Relaxed crystal structures

Mg5Zn3O8 (P4/mmm), relaxed in r2SCAN:
{"group": "P4/mmm", "cell": {"a": 4.231, "c": 8.46}, "sites": [["Zn", "1a", 0, 0, 0], ["Zn", "1c", 0.5, 0.5, 0], ["Zn", "1b", 0, 0, 0.5], ["Mg", "1d", 0.5, 0.5, 0.5], ["Mg", "4i", 0, 0.5, 0.2497], ["O", "2f", 0, 0.5, 0], ["O", "2e", 0, 0.5, 0.5], ["O", "2g", 0, 0, 0.2491], ["O", "2h", 0.5, 0.5, 0.2532]]}

Mg7Zn5O12 (P4/mmm), relaxed in r2SCAN:
{"group": "P4/mmm", "cell": {"a": 4.233, "c": 12.703}, "sites": [["Zn", "2f", 0, 0.5, 0], ["Zn", "2g", 0, 0, 0.1674], ["Zn", "1b", 0, 0, 0.5], ["Mg", "2h", 0.5, 0.5, 0.1664], ["Mg", "4i", 0, 0.5, 0.3343], ["Mg", "1d", 0.5, 0.5, 0.5], ["O", "1a", 0, 0, 0], ["O", "1c", 0.5, 0.5, 0], ["O", "4i", 0, 0.5, 0.1686], ["O", "2g", 0, 0, 0.334], ["O", "2h", 0.5, 0.5, 0.3339], ["O", "2e", 0, 0.5, 0.5]]}

Mg4Zn3O7 (Cmmm), relaxed in r2SCAN:
{"group": "Cmmm", "cell": {"a": 29.657, "b": 4.235, "c": 4.231}, "sites": [["Mg", "2a", 0, 0, 0], ["Zn", "4g", 0.1423, 0, 0], ["Zn", "4g", 0.2857, 0, 0], ["Zn", "4g", 0.4287, 0, 0], ["O", "4g", 0.0704, 0, 0], ["O", "4g", 0.2142, 0, 0], ["O", "4g", 0.3573, 0, 0], ["O", "2b", 0.5, 0, 0], ["Mg", "4h", 0.0715, 0, 0.5], ["Mg", "4h", 0.2142, 0, 0.5], ["Mg", "4h", 0.3572, 0, 0.5], ["Mg", "2c", 0.5, 0, 0.5], ["O", "2d", 0, 0, 0.5], ["O", "4h", 0.1427, 0, 0.5], ["O", "4h", 0.2857, 0, 0.5], ["O", "4h", 0.4284, 0, 0.5]]}
